Relaxed structures: amorphous SiO2/HfO2 with an oxide layer of 75% Sc and 25% Cs

Each slab has the added oxide between SiO2 below and HfO2 above. Learned potentials melted, quenched and relaxed it. DFT then relaxed only its middle, for up to 12 steps.

A slab (Cs2Hf24O106Sc6Si24), relaxed in r2SCAN:
162
Lattice="10.5 0 0 0 10.5 0 0 0 29" pbc="T T F"
O 0.461 9.756 5.101
O 0.655 1.933 5.206
O 9.621 7.134 5.296
O 3.019 0.403 5.533
O 9.746 4.379 5.6
Si 1.363 0.512 5.71
Si 9.87 8.713 5.794
O 8.379 9.39 5.784
Si 10.28 2.947 6.191
Si 9.252 5.818 6.244
O 5.738 10.232 6.213
O 7.651 5.815 6.649
Si 4.124 10.233 6.591
O 8.962 2.128 6.729
O 4.944 6.432 6.727
O 3.642 8.702 6.652
Si 7.14 9.61 6.841
O 2.16 6.698 7.19
O 0.056 8.493 7.247
O 1.25 0.537 7.326
Si 6.43 6.566 7.442
Si 3.674 7.267 7.362
O 0.745 3.134 7.506
O 6.796 8.162 7.505
O 10.139 5.967 7.6
Si 0.728 7.141 7.843
O 7.773 0.113 7.955
O 4.055 0.388 8.084
Si 8.644 1.46 8.181
Si 0.999 1.764 8.363
O 10.076 1.304 8.968
O 6.143 5.999 8.963
O 3.961 7.389 8.957
O 2.269 1.957 9.304
O 7.844 2.184 9.415
O 0.852 7.475 9.432
Si 3.655 1.109 9.511
O 4.858 2.159 9.882
Si 5.218 7.01 9.866
O 6.267 8.197 10.041
O 6.928 0.001 10.647
O 3.341 0.176 10.776
Si 7.736 1.363 10.843
Si 1.005 7.972 11.002
Cs 8.553 5.542 11.193
Si 5.326 2.773 11.312
O 4.645 6.617 11.295
O 2.547 8.346 11.306
Si 6.4 9.147 11.316
O 0.149 9.373 11.307
O 5.556 4.366 11.393
O 9.135 1.062 11.563
O 6.809 2.288 11.782
O 0.554 6.781 11.961
O 4.996 9.239 12.044
Si 3.416 9.542 11.976
O 4.17 2.394 12.35
O 7.482 8.435 12.289
Si 4.941 5.501 12.407
Si 10.065 10.47 12.354
O 3.55 4.918 13.017
O 0.649 0.872 13.12
O 1.918 3.033 13.536
Si 3.492 3.338 13.487
O 2.977 9.709 13.507
O 5.943 5.958 13.551
O 9.243 9.804 13.575
Si 7.755 9.17 13.725
Sc 1.019 6.576 13.952
O 6.711 10.347 13.998
Si 1.169 1.811 14.315
O 10.136 7.567 14.633
O 4.305 3.11 14.827
Cs 7.515 2.592 14.984
O 7.604 8.15 15.001
O 2.499 7.302 15.129
O 2.223 1.057 15.272
O 0.058 2.574 15.253
O 0.83 5.134 15.369
Hf 6.136 6.557 15.493
Hf 3.042 9.26 15.512
O 4.956 8.277 15.595
O 7.717 5.398 15.913
Sc 6.299 9.788 15.905
Hf 9.706 8.639 16.196
O 4.535 0.272 16.266
Sc 3.52 2.103 16.322
Si 0.506 3.814 16.278
O 4.74 5.36 16.268
Sc 2.755 5.66 16.317
O 1.036 9.492 16.26
O 8.336 10.202 16.385
O 2.06 3.575 16.797
O 9.854 4.054 17.413
O 9.647 7.057 17.567
Hf 8.347 5.496 17.753
O 6.548 6.773 17.782
O 3.071 9.198 17.802
O 6.413 1.368 17.967
O 6.4 9.401 17.999
O 2.924 1.282 18.114
O 10.069 1.285 18.061
O 3.129 6.338 18.081
O 9.921 9.367 18.208
Sc 5.036 5.404 18.338
Hf 1.197 10.439 18.25
Hf 8.268 0.144 18.406
Hf 4.654 10.447 18.45
O 7.045 4.245 18.703
O 4.485 3.564 18.907
Hf 6.328 2.593 19.514
Sc 10.188 2.625 19.532
Hf 2.922 7.752 19.5
Hf 6.516 7.959 19.531
Hf 2.775 2.7 19.628
O 1.244 3.809 19.556
Hf 10.015 7.823 19.571
O 1.332 9.074 19.684
O 4.678 8.979 19.81
O 8.155 9.159 19.841
O 8.175 1.605 19.931
O 8.31 6.53 19.869
O 1.241 1.248 20.018
O 4.724 1.265 20.044
O 4.86 6.49 20.018
O 1.156 6.648 20.024
O 2.971 2.473 21.661
O 6.473 2.474 21.662
O 9.974 2.472 21.664
O 2.975 7.723 21.659
O 6.477 7.725 21.658
O 9.977 7.724 21.657
O 2.975 5.197 21.857
O 6.472 5.196 21.856
O 9.971 5.196 21.858
O 2.974 10.446 21.854
O 6.476 10.448 21.856
O 9.974 10.445 21.858
Hf 1.223 1.06 22.145
Hf 4.725 1.061 22.143
Hf 8.226 1.061 22.147
Hf 1.223 6.31 22.142
Hf 4.724 6.312 22.143
Hf 8.222 6.31 22.144
Hf 2.973 3.724 23.246
Hf 6.471 3.724 23.246
Hf 9.973 3.724 23.248
Hf 2.974 8.974 23.244
Hf 6.475 8.975 23.244
Hf 9.974 8.972 23.245
O 1.224 2.428 23.618
O 4.723 2.428 23.616
O 8.225 2.429 23.619
O 1.223 7.678 23.613
O 4.726 7.68 23.614
O 8.224 7.679 23.615
O 1.223 4.87 23.669
O 4.723 4.87 23.671
O 8.22 4.87 23.672
O 1.224 10.119 23.671
O 4.723 10.12 23.668
O 8.223 10.121 23.673

A slab (Cs2Hf24O106Sc6Si24), relaxed in r2SCAN:
162
Lattice="10.5 0 0 0 10.5 0 0 0 29" pbc="T T F"
O 3.448 8.718 5.029
O 0.634 7.739 5.184
O 6.03 9.548 5.159
O 8.596 8.468 5.517
O 4.009 0.845 5.625
Si 4.506 9.771 5.74
O 7.993 0.663 5.79
Si 2.166 7.961 5.755
O 9.42 3.087 5.909
Si 7.485 9.611 5.931
O 9.349 5.873 6
O 2.666 6.396 5.981
O 3.148 3.468 6.092
Si 9.773 7.464 6.073
O 10.472 0.589 6.175
Si 9.185 1.55 6.468
Si 3.411 1.947 6.688
Si 9.834 4.478 6.714
Si 2.521 4.906 6.689
O 0.948 4.583 6.863
O 1.863 9.152 6.869
Si 1.078 0.036 7.23
O 2.069 1.305 7.346
O 4.611 9.432 7.338
O 7.209 9.273 7.494
O 10.144 7.732 7.65
O 4.399 2.02 7.985
O 3.348 5.159 8.046
O 8.902 1.745 8.068
O 9.188 4.302 8.202
Si 5.838 8.989 8.292
O 0.243 10.16 8.57
O 5.655 7.423 8.681
Si 10.222 8.68 8.978
Si 9.031 2.973 9.126
Si 4.063 2.179 9.599
Si 3.368 4.899 9.612
O 8.743 8.876 9.648
O 6.224 9.78 9.682
O 2.471 2.016 9.92
O 10.401 2.733 9.974
O 7.755 3.046 10.046
O 4.442 3.722 9.955
O 1.875 4.537 10.097
O 0.72 8.079 10.074
O 3.992 6.17 10.268
Si 5.37 6.99 10.282
Si 7.651 9.736 10.418
Si 1.361 3.056 10.531
O 4.837 1.333 10.756
O 6.633 6.207 10.804
Sc 7.027 4.336 11.328
O 4.855 8.102 11.399
Si 0.825 7.63 11.635
O 10.146 6.564 11.831
O 7.882 10.301 11.808
O 2.311 7.076 11.897
O 1.338 3.03 12.14
Si 5.114 1.804 12.302
O 6.039 3.097 12.493
O 8.558 4.584 12.479
Si 3.696 7.678 12.515
O 0.637 8.859 12.694
O 1.711 0.67 12.873
O 3.733 2.386 13.088
Si 9.581 5.65 13.058
O 3.25 9.078 13.23
Si 2.125 2.176 13.27
O 5.6 0.776 13.443
Cs 9.051 1.867 13.449
Si 1.776 9.697 13.513
O 4.317 6.673 13.604
O 0.318 4.996 13.89
Cs 6.775 8.62 14.116
O 8.991 6.597 14.278
O 1.742 2.5 14.782
Sc 5.282 2.087 14.925
O 1.491 9.802 15.095
O 1.782 6.978 15.286
Sc 3.719 6.211 15.434
Hf 0.002 6.096 15.53
O 7.043 2.582 15.707
O 5.344 4.529 16.093
O 4.551 1.102 16.404
O 3.874 7.884 16.505
Sc 1.659 3.243 16.577
O 2.857 4.758 16.602
Hf 1.776 8.558 16.606
Si 6.667 3.79 16.703
O 0.02 4.472 16.707
O 10.21 7.852 16.681
O 7.883 4.673 17.273
O 3.103 2.562 18.144
O 5.901 3.086 18.091
Sc 4.157 4.372 18.072
O 2.095 7.119 18.148
O 2.979 9.754 18.111
O 0.522 9.726 18.228
Hf 4.3 0.821 18.293
O 0.526 2.575 18.273
O 5.492 9.534 18.341
O 5.135 6.18 18.445
Hf 9.511 4.22 18.514
Hf 4.115 7.935 18.554
Hf 9.622 8.128 18.59
Sc 9.845 0.912 18.697
O 10.148 6.16 18.812
O 8.499 2.363 18.931
O 8.494 9.961 18.955
O 7.754 7.62 19.216
O 2.715 4.631 19.616
Hf 1.456 6.236 19.829
Hf 6.776 9.508 19.823
Hf 1.829 2.749 19.864
Hf 6.837 2.887 19.901
O 7.972 4.646 19.929
Hf 6.576 6.105 19.875
Hf 1.793 9.733 19.92
O 2.939 0.942 20.058
O 5.861 0.977 20.079
O 2.881 8.028 20.236
O 0.304 4.272 20.323
O 0.245 8.112 20.33
O 0.345 0.924 20.374
O 5.455 4.369 20.383
O 5.534 7.92 20.388
O 1.452 2.704 21.999
O 6.702 2.694 22
O 1.454 6.192 21.994
O 6.704 6.196 21.997
O 1.454 9.695 21.998
O 6.705 9.69 21.999
O 4.177 2.694 22.192
O 9.425 2.699 22.19
O 4.179 6.194 22.19
O 9.428 6.196 22.186
O 4.178 9.693 22.19
O 9.43 9.699 22.192
Hf 0.042 0.949 22.482
Hf 5.293 0.943 22.483
Hf 0.045 4.447 22.48
Hf 5.294 4.445 22.482
Hf 0.045 7.945 22.477
Hf 5.297 7.943 22.483
Hf 2.708 2.695 23.581
Hf 7.959 2.696 23.583
Hf 2.709 6.193 23.578
Hf 7.962 6.194 23.58
Hf 2.71 9.692 23.58
Hf 7.96 9.694 23.581
O 1.418 7.944 23.949
O 3.856 0.942 24.005
O 6.665 0.944 23.953
O 9.106 0.947 24.008
O 1.416 0.951 23.952
O 3.859 4.444 24.006
O 6.668 4.448 23.953
O 9.109 4.446 24.006
O 1.417 4.451 23.955
O 3.858 7.943 24.006
O 6.669 7.945 23.956
O 9.11 7.944 24.002

A slab (Cs2Hf24O106Sc6Si24), relaxed in r2SCAN:
162
Lattice="10.5 0 0 0 10.5 0 0 0 29" pbc="T T F"
O 6.463 9.793 5.218
O 0.962 0.732 5.271
O 8.982 10.395 5.279
O 3.79 0.089 5.5
O 9.45 2.54 5.52
O 8.366 7.775 5.456
O 7.145 3.904 5.599
O 9.337 5.275 5.829
Si 7.912 9.303 5.797
Si 9.97 1.032 5.879
O 4.889 5.607 5.902
O 4.597 8.189 5.946
Si 2.286 0.317 6.136
O 4.737 3.018 6.142
Si 5.062 9.721 6.056
Si 8.681 3.822 6.167
Si 5.747 4.28 6.334
Si 9.066 6.73 6.511
Si 4.341 6.861 6.807
O 0.046 7.358 6.841
O 1.889 9.407 6.847
O 2.49 1.681 7.009
O 2.732 6.909 7.152
Si 3.699 2.698 7.332
Si 1.471 7.931 7.405
O 7.829 9.237 7.431
O 9.979 0.842 7.495
O 5.452 10.163 7.595
O 8.748 3.639 7.787
O 8.011 6.479 7.77
O 3.157 4.156 7.872
O 6.177 4.528 7.885
O 5.326 6.929 8.117
O 0.675 4.201 8.511
Si 6.609 5.971 8.491
Si 6.807 9.943 8.485
O 4.516 2.015 8.551
O 7.71 0.711 8.987
Si 9.342 0.792 8.986
O 1.237 8.093 8.98
Si 9.728 3.702 9.051
Si 2.158 4.164 9.181
O 9.761 2.204 9.713
O 6.271 9.112 9.71
O 9.93 9.986 9.761
O 2.538 2.798 9.999
Si 3.997 2.067 10.111
O 9.27 4.84 10.085
O 6.721 5.962 10.076
Si 0.337 8.693 10.166
O 2.299 5.252 10.375
O 9.896 7.463 10.701
O 3.661 0.813 11.145
O 5.224 2.544 11.12
Si 9.575 5.945 11.225
Si 5.703 9.086 11.216
O 1.412 9.232 11.243
O 4.147 8.646 11.269
Si 6.757 6.386 11.632
O 6.674 7.977 11.839
O 6.013 0.001 11.942
Si 1.944 5.508 11.972
Si 2.706 8.589 12.033
O 0.31 5.408 12.113
Si 4.97 1.24 12.152
O 8.248 5.975 12.158
O 2.35 7.03 12.198
O 5.486 5.712 12.378
Cs 1.31 1.41 13.198
O 2.527 4.585 13.161
O 2.694 9.288 13.448
O 4.793 1.52 13.691
Si 5.225 6.154 13.936
O 6.423 7.161 14.267
O 3.845 6.768 14.535
O 5.136 4.746 14.802
Cs 9.427 7.278 14.873
Hf 2.933 4.736 15.171
Sc 2.867 8.572 15.275
O 4.507 9.659 15.644
Sc 4.997 1.274 15.718
O 1.229 3.546 15.709
O 8.695 4.481 15.736
O 1.819 6.269 15.918
Sc 5.989 8.288 15.857
O 3.617 2.732 15.962
Sc 6.742 4.519 16.04
O 1.372 9.675 16.006
O 6.573 2.514 16.36
O 7.178 9.69 16.449
Sc 9.913 3.385 16.582
O 6.99 6.514 16.635
Hf 2.266 2.74 17.447
O 3.188 4.711 17.543
O 0.366 1.424 17.743
O 2.866 0.842 17.799
O 2.816 8.181 17.761
Hf 1.758 6.343 17.916
O 0.265 7.883 17.928
Hf 1.499 9.814 17.907
O 5.387 0.99 18.031
O 0.541 4.568 17.977
O 5.452 8.156 18.036
O 6.005 4.598 18.168
Hf 6.7 9.916 18.324
Sc 6.754 2.572 18.366
O 8.776 3.201 18.506
Hf 6.806 6.593 18.551
O 7.888 0.871 19.019
O 7.868 8.415 19.031
O 8.546 6.049 19.343
Hf 9.759 1.28 19.428
O 3.088 2.878 19.377
Hf 4.308 4.563 19.424
O 3.087 6.293 19.525
Hf 4.02 8.148 19.534
Hf 4.038 1.005 19.566
Hf 9.861 4.557 19.585
Hf 9.684 7.895 19.563
O 0.043 9.878 19.734
O 2.857 9.798 19.767
O 5.532 2.796 20.048
O 0.459 6.302 20.05
O 5.497 6.344 20.083
O 5.429 9.817 20.059
O 0.303 2.825 20.15
O 4.333 1.073 21.703
O 9.586 1.079 21.689
O 4.334 4.562 21.71
O 9.586 4.575 21.689
O 4.336 8.061 21.702
O 9.589 8.073 21.686
O 1.611 1.075 21.898
O 6.857 1.075 21.886
O 1.612 4.573 21.901
O 6.859 4.573 21.892
O 1.615 8.075 21.893
O 6.86 8.071 21.883
Hf 0.496 2.825 22.18
Hf 5.739 2.823 22.188
Hf 0.497 6.325 22.177
Hf 5.742 6.321 22.187
Hf 0.498 9.825 22.178
Hf 5.743 9.821 22.18
Hf 3.079 1.071 23.289
Hf 8.327 1.075 23.271
Hf 3.077 4.57 23.294
Hf 8.331 4.575 23.274
Hf 3.079 8.07 23.287
Hf 8.33 8.074 23.269
O 9.618 2.829 23.646
O 9.618 6.329 23.641
O 9.618 9.825 23.639
O 1.927 2.822 23.718
O 4.37 2.815 23.667
O 7.178 2.825 23.708
O 1.926 6.325 23.714
O 4.369 6.319 23.662
O 7.179 6.328 23.708
O 1.928 9.822 23.715
O 4.37 9.816 23.65
O 7.179 9.825 23.701

A slab (Cs2Hf24O106Sc6Si24), relaxed in r2SCAN:
162
Lattice="10.5 0 0 0 10.5 0 0 0 29" pbc="T T F"
O 3.967 4.629 5.087
O 3.258 1.998 5.323
O 1.226 3.705 5.379
O 4.621 7.228 5.42
Si 2.859 3.557 5.682
O 6.643 5.344 5.75
Si 5.016 5.669 5.834
O 9.304 4.615 6.13
O 6.356 9.007 6.085
O 3.869 9.921 6.139
O 9.648 1.973 6.151
O 8.404 7.239 6.188
O 8.76 9.915 6.312
Si 10.417 3.417 6.361
Si 4.815 8.59 6.354
Si 8.084 5.656 6.515
Si 3.644 0.997 6.569
Si 7.81 8.662 6.717
Si 8.967 0.831 7.1
O 5.014 1.647 7.158
O 2.965 3.715 7.294
O 4.716 5.544 7.412
O 2.458 1.23 7.712
O 7.546 1.38 7.658
O 0.539 3.223 7.88
O 4.599 8.04 7.884
O 8.011 5.58 8.144
O 2.336 6.853 8.068
Si 2.073 2.758 8.246
Si 6.07 1.26 8.305
Si 3.93 6.607 8.31
O 9.85 0.458 8.394
O 7.625 8.585 8.35
O 5.637 10.237 8.674
O 10.43 6.488 8.868
O 0.984 8.976 8.959
Si 1.233 7.401 9.175
Si 9.125 5.66 9.378
O 6.009 2.312 9.547
Si 6.543 9.158 9.49
Si 0.179 10.215 9.554
O 2.749 2.801 9.656
O 4.146 6.117 9.813
O 9.875 4.333 9.961
O 1.304 0.627 10.285
O 5.665 8.093 10.312
O 8.331 6.217 10.705
O 7.127 10.05 10.718
O 1.593 7.342 10.767
O 9.732 9.745 10.775
Si 4.881 6.884 11.03
Si 5.995 2.859 11.067
Si 2.983 3.224 11.154
Si 0.226 4.062 11.326
O 4.537 3.556 11.406
O 7.209 3.873 11.44
O 1.871 4.387 11.36
O 0.067 2.473 11.569
Si 1.137 1.277 11.753
O 5.915 5.975 11.79
Si 7.419 5.458 11.876
O 6.106 1.61 12.079
Si 6.871 0.183 12.193
O 2.564 1.973 12.151
O 3.773 7.105 12.158
Si 2.237 7.634 12.258
Si 9.615 9.973 12.39
O 10.137 4.808 12.564
O 8.381 0.492 12.737
O 2.456 9.122 12.846
O 0.448 0.329 12.862
O 9.399 8.58 13.081
Sc 9.825 6.663 13.211
O 7.927 5.816 13.342
O 6.083 9.841 13.3
O 1.355 6.844 13.359
Cs 3.338 4.248 14.223
Cs 8.932 3.031 14.506
Sc 2.724 8.985 14.802
O 9.815 6.618 15.22
O 6.23 7.399 15.241
Sc 6.237 9.425 15.187
O 3.119 7.053 15.254
Sc 1.162 6.617 15.991
O 1.214 8.82 16.01
Hf 8.11 7.015 16.056
O 4.402 9.361 16.079
O 7.924 9.224 16.184
O 1.176 4.622 16.352
Hf 4.665 6.999 16.442
O 4.593 5.071 16.695
O 7.773 5.223 16.79
O 8.924 7.608 17.829
O 6.202 0.123 17.927
O 2.853 2.657 17.949
O 9.625 2.714 17.89
O 3.358 7.761 17.891
Sc 1.014 9.088 17.936
O 0.927 6.981 18.046
O 6.065 7.953 17.954
Hf 0.97 3.784 18.08
O 6.224 3.143 18.221
Hf 8.004 9.475 18.255
Hf 4.327 4.075 18.38
Hf 8.149 4.093 18.39
Hf 4.489 9.504 18.358
O 9.915 10.221 18.408
O 2.54 10.327 18.491
O 2.398 4.939 19.049
O 10.068 4.943 19.025
O 4.714 5.715 19.468
Hf 2.701 6.829 19.54
Hf 9.741 6.831 19.498
Hf 2.845 1.499 19.634
Sc 9.589 1.467 19.611
Hf 6.272 1.552 19.573
O 7.775 5.677 19.591
Hf 6.265 6.938 19.711
O 4.588 0.394 19.844
O 7.882 0.383 19.761
O 1.001 2.411 19.929
O 4.415 2.863 20.104
O 7.997 2.865 20.097
O 0.991 8.024 20.126
O 4.463 8.219 20.099
O 7.975 8.223 20.058
O 2.729 1.679 21.745
O 6.226 1.681 21.743
O 9.724 1.679 21.74
O 2.728 6.929 21.743
O 6.222 6.93 21.745
O 9.727 6.928 21.741
O 2.73 4.206 21.936
O 6.223 4.207 21.938
O 9.728 4.204 21.936
O 2.729 9.456 21.937
O 6.225 9.458 21.935
O 9.727 9.456 21.936
Hf 0.979 3.091 22.224
Hf 4.476 3.089 22.228
Hf 7.976 3.091 22.225
Hf 0.977 8.342 22.222
Hf 4.477 8.339 22.226
Hf 7.976 8.342 22.225
Hf 2.729 0.425 23.328
Hf 6.228 0.427 23.327
Hf 9.728 0.429 23.325
Hf 2.729 5.676 23.327
Hf 6.226 5.675 23.329
Hf 9.728 5.676 23.324
O 0.973 1.722 23.697
O 4.481 1.72 23.703
O 7.979 1.72 23.7
O 0.974 6.97 23.694
O 4.477 6.969 23.701
O 7.979 6.967 23.695
O 0.979 9.78 23.749
O 0.98 4.528 23.751
O 4.475 4.526 23.758
O 7.976 4.526 23.751
O 4.478 9.777 23.754
O 7.976 9.778 23.751

A slab (Cs2Hf24O106Sc6Si24), relaxed in r2SCAN:
162
Lattice="10.5 0 0 0 10.5 0 0 0 29" pbc="T T F"
O 2.502 4.258 5.017
O 5.231 5.897 5.24
O 10.445 3.09 5.436
Si 3.899 4.96 5.667
O 7.493 2.953 5.861
O 7.966 6.501 5.896
Si 1.437 3.488 6.031
O 4.702 3.563 5.995
Si 9.06 3.06 6.376
Si 6.396 6.218 6.383
O 0.376 6.528 6.409
O 3.147 6.063 6.64
O 2.119 2.193 6.695
Si 6.14 3.351 6.744
Si 9.309 6.097 6.779
O 9.16 4.525 7.021
O 5.918 7.503 7.239
O 6.425 4.864 7.321
Si 1.668 5.991 7.33
O 9.197 1.808 7.41
O 1.319 4.409 7.39
O 5.834 2.175 7.813
O 5.696 10.062 7.978
O 3.481 0.656 8.059
Si 2.323 1.757 8.247
O 9.209 6.753 8.227
Si 6.169 8.598 8.399
Si 5.029 0.92 8.478
O 7.749 8.847 8.59
O 0.892 1.212 8.769
O 1.892 6.64 8.81
Si 9.854 1.72 8.892
O 3.052 2.738 9.341
Si 8.786 7.86 9.344
O 9.88 3.21 9.477
O 8.913 0.77 9.799
O 5.516 8.313 9.844
O 4.974 1.072 10.081
O 5.569 3.48 10.129
O 9.779 8.875 10.219
Si 4.294 2.547 10.413
Si 1.52 6.032 10.415
O 10.392 5.563 10.502
O 5.624 5.901 10.498
O 7.89 7.146 10.477
Si 9.52 4.199 10.7
O 7.914 4.457 10.736
Si 6.313 7.285 10.798
Si 6.324 4.559 11.036
O 2.28 4.746 11.012
Si 9.184 10.211 10.997
O 1.766 7.25 11.463
Cs 2.534 10.186 11.491
O 7.793 9.781 11.774
O 3.934 2.509 11.94
O 9.792 3.331 12.049
O 10.051 0.582 12.078
O 6.232 7.716 12.336
O 5.981 4.467 12.598
Sc 2.677 3.766 12.744
Cs 6.981 1.89 12.9
Si 10.397 2.049 12.88
Si 6.98 8.989 12.949
O 1.467 2.205 12.961
Sc 1.968 7.196 13.428
O 5.732 9.82 13.588
O 3.249 5.607 13.674
O 0.229 8.367 13.697
O 8.003 8.713 14.17
O 9.72 2.093 14.33
O 3.491 8.29 14.261
Hf 5.157 4.861 14.406
O 3.651 3.249 14.697
O 6.345 6.436 14.73
Si 9.589 8.819 14.7
Si 4.528 9.475 14.65
O 3.708 0.305 14.899
O 6.441 3.403 15.248
O 9.72 10.122 15.598
O 1.503 6.987 15.772
O 9.354 7.543 15.829
O 5.214 8.846 16.037
Hf 3.458 1.91 16.06
Sc 7.073 7.469 16.078
Sc 10.143 1.536 16.171
O 4.504 5.513 16.242
Sc 3.472 7.22 16.242
O 1.67 1.07 16.549
Si 6.648 2.468 16.529
O 5.426 1.349 16.568
Si 0.217 7.265 16.711
O 8.037 1.659 16.884
O 6.533 6.389 17.723
O 0.213 3.241 17.752
O 3.313 3.46 17.803
O 6.417 3.497 17.812
O 10.436 6.092 17.769
O 0.37 8.525 17.767
O 3.252 8.755 17.792
O 7.036 8.93 17.842
Hf 5.121 9.975 17.965
O 3.133 6.149 18.067
O 10.203 0.591 18.159
Hf 4.983 5.065 18.153
Sc 1.467 4.834 18.293
Hf 1.637 10.291 18.252
O 3.597 0.773 18.372
Hf 8.301 10.463 18.477
O 6.398 0.77 18.929
Hf 3.212 2.429 19.547
Hf 10.316 2.366 19.487
Hf 6.858 7.486 19.47
Hf 7.023 2.64 19.609
Hf 3.209 7.544 19.572
Hf 10.288 7.455 19.586
O 1.554 1.225 19.71
O 8.548 6.553 19.724
O 5.044 6.388 19.753
O 5.055 8.989 19.79
O 8.582 1.313 19.9
O 5.046 3.553 19.945
O 1.476 6.413 19.866
O 8.68 9.079 19.911
O 1.623 3.723 19.979
O 8.641 3.75 19.977
O 1.654 9.027 19.971
O 3.34 2.617 21.64
O 6.842 2.62 21.639
O 10.343 2.617 21.64
O 3.342 7.868 21.643
O 6.846 7.869 21.642
O 10.344 7.868 21.642
O 3.347 5.144 21.836
O 6.848 5.146 21.834
O 10.349 5.145 21.836
O 3.346 10.393 21.836
O 6.847 10.394 21.833
O 10.347 10.393 21.836
Hf 1.597 4.029 22.126
Hf 5.097 4.03 22.123
Hf 8.597 4.031 22.124
Hf 1.596 9.28 22.127
Hf 5.096 9.281 22.125
Hf 8.596 9.281 22.126
Hf 3.347 1.366 23.224
Hf 6.848 1.367 23.222
Hf 10.347 1.366 23.224
Hf 3.349 6.614 23.226
Hf 6.849 6.615 23.225
Hf 10.349 6.616 23.226
O 1.598 0.218 23.65
O 5.099 0.219 23.649
O 8.597 0.219 23.649
O 1.593 2.659 23.599
O 5.094 2.66 23.595
O 8.594 2.66 23.595
O 5.1 5.469 23.65
O 8.598 5.469 23.649
O 1.594 7.909 23.601
O 5.095 7.91 23.598
O 8.597 7.91 23.599
O 1.6 5.467 23.651

A slab (Cs2Hf24O106Sc6Si24), relaxed in r2SCAN:
162
Lattice="10.5 0 0 0 10.5 0 0 0 29" pbc="T T F"
O 4.016 4.548 5.246
O 9.2 5.596 5.318
O 5.059 8.904 5.327
O 1.372 5.433 5.365
O 3.246 7.139 5.426
O 6.581 5.103 5.452
O 7.426 7.683 5.491
O 5.934 2.507 5.61
O 7.062 10.428 5.564
O 8.515 2.015 5.713
O 2.529 9.743 5.704
Si 2.9 5.617 5.833
O 0.161 3.307 5.886
Si 5.436 4.038 5.918
Si 7.759 6.128 5.9
O 0.315 0.647 6.016
Si 0.003 4.905 6.039
Si 3.629 8.592 5.997
Si 6.535 8.962 5.993
Si 7.073 1.446 6.144
Si 9.963 1.967 6.416
Si 1.467 10.311 6.789
O 5.168 4.098 7.533
O 2.956 5.472 7.459
O 7.894 6.068 7.511
O 0.84 8.974 7.507
O 10.377 5.223 7.638
O 3.792 8.636 7.633
O 6.391 8.9 7.632
O 7.075 1.338 7.762
O 2.117 0.875 7.863
O 9.82 1.981 8.036
O 5.305 6.587 7.992
O 4.625 1.343 8.341
Si 4.356 5.309 8.257
Si 5.158 8.145 8.375
Si 9.157 5.873 8.491
Si 6.068 1.717 9.002
O 9.736 7.362 8.962
Si 0.357 8.569 9.005
Si 3.244 0.821 9.071
Si 9.551 0.854 9.375
O 6.491 3.202 9.534
O 0.098 10.103 9.552
O 8.205 10.442 9.557
O 8.566 4.951 9.682
O 3.393 9.814 9.717
O 3.933 4.969 9.755
O 5.808 8.664 9.82
O 1.535 7.956 9.938
Cs 1.252 4.296 10.162
O 6.035 0.762 10.325
O 2.851 1.702 10.358
Si 7.164 4.407 10.394
Si 6.856 9.842 10.387
O 9.841 1.854 10.662
O 6.135 5.677 10.658
Si 2.845 8.601 10.681
O 3.88 7.318 10.793
Si 4.543 5.839 11.008
O 7.534 3.843 11.835
O 7.253 9.358 11.845
Sc 2.843 0.769 12.146
O 2.571 9.328 12.063
Si 10.222 2.126 12.22
O 4.059 5.153 12.362
O 8.516 6.704 12.372
O 1.239 1.805 12.688
O 10.116 3.726 12.702
Hf 8.307 5.016 13.214
O 9.338 1.298 13.264
O 6.779 1.383 13.39
Sc 7.666 8.234 13.413
O 4.074 1.762 13.552
O 6.36 5.285 14.012
Si 8.113 0.866 14.201
Hf 4.394 4.397 14.183
Si 5.485 1.471 14.348
O 8.155 9.808 14.602
Hf 0.31 3.508 14.714
O 2.499 3.631 14.753
O 2.719 10.21 14.808
O 8.353 6.659 14.894
O 6.094 7.796 14.907
O 8.841 4.014 15.02
O 5.543 2.917 15.197
Si 6.726 6.37 15.25
O 5.476 0.179 15.281
Hf 2.558 1.51 15.357
O 4.031 5.668 15.53
O 8.022 1.542 15.682
O 0.665 1.916 15.744
O 0.559 5.157 15.777
Sc 3.979 9.497 16.282
Sc 9.171 5.581 16.502
Sc 2.424 5.112 16.559
O 6.968 5.466 16.561
Hf 7.152 3.201 16.732
Sc 7.169 10.23 16.653
O 3.485 1.005 16.997
O 2.721 8.531 17.505
O 6.424 1.546 17.648
O 5.604 9.348 17.606
O 8.791 3.821 17.703
O 8.606 9.204 17.717
O 2.757 3.526 17.776
O 5.641 3.932 18.006
Hf 4.512 2.236 18.332
O 1.714 5.948 18.287
O 9.519 6.298 18.327
Cs 0.391 0.859 18.83
Hf 2.348 7.688 19.167
Hf 8.915 8.022 19.205
O 4.553 0.851 19.636
Hf 2.315 4.487 19.553
Hf 8.954 4.677 19.561
O 3.836 6.011 19.583
O 7.412 6.193 19.627
Hf 5.486 9.665 19.59
Hf 5.726 5.102 19.677
O 0.416 8.31 19.843
O 0.378 3.815 19.969
O 4.015 3.442 20.05
O 7.329 3.637 20.091
O 3.921 8.603 20.077
O 7.303 8.848 20.103
O 2.146 4.747 21.707
O 5.648 4.748 21.707
O 9.146 4.747 21.706
O 2.145 10 21.719
O 5.648 9.998 21.717
O 9.144 9.999 21.722
O 2.146 2.219 21.906
O 5.644 2.22 21.907
O 9.145 2.22 21.908
O 2.146 7.473 21.911
O 5.645 7.472 21.91
O 9.146 7.472 21.912
Hf 0.396 3.334 22.188
Hf 3.895 3.333 22.19
Hf 7.394 3.334 22.189
Hf 0.396 8.587 22.203
Hf 3.897 8.585 22.201
Hf 7.396 8.586 22.202
Hf 2.145 0.75 23.301
Hf 5.645 0.748 23.3
Hf 9.144 0.752 23.302
Hf 2.145 5.995 23.293
Hf 5.645 5.995 23.293
Hf 9.145 5.994 23.293
O 0.396 1.895 23.718
O 3.894 1.893 23.721
O 7.393 1.895 23.719
O 0.395 4.699 23.663
O 3.897 4.699 23.664
O 7.398 4.7 23.663
O 0.396 7.139 23.722
O 3.894 7.139 23.723
O 7.393 7.14 23.722
O 0.396 9.953 23.678
O 3.9 9.951 23.675
O 7.394 9.953 23.678
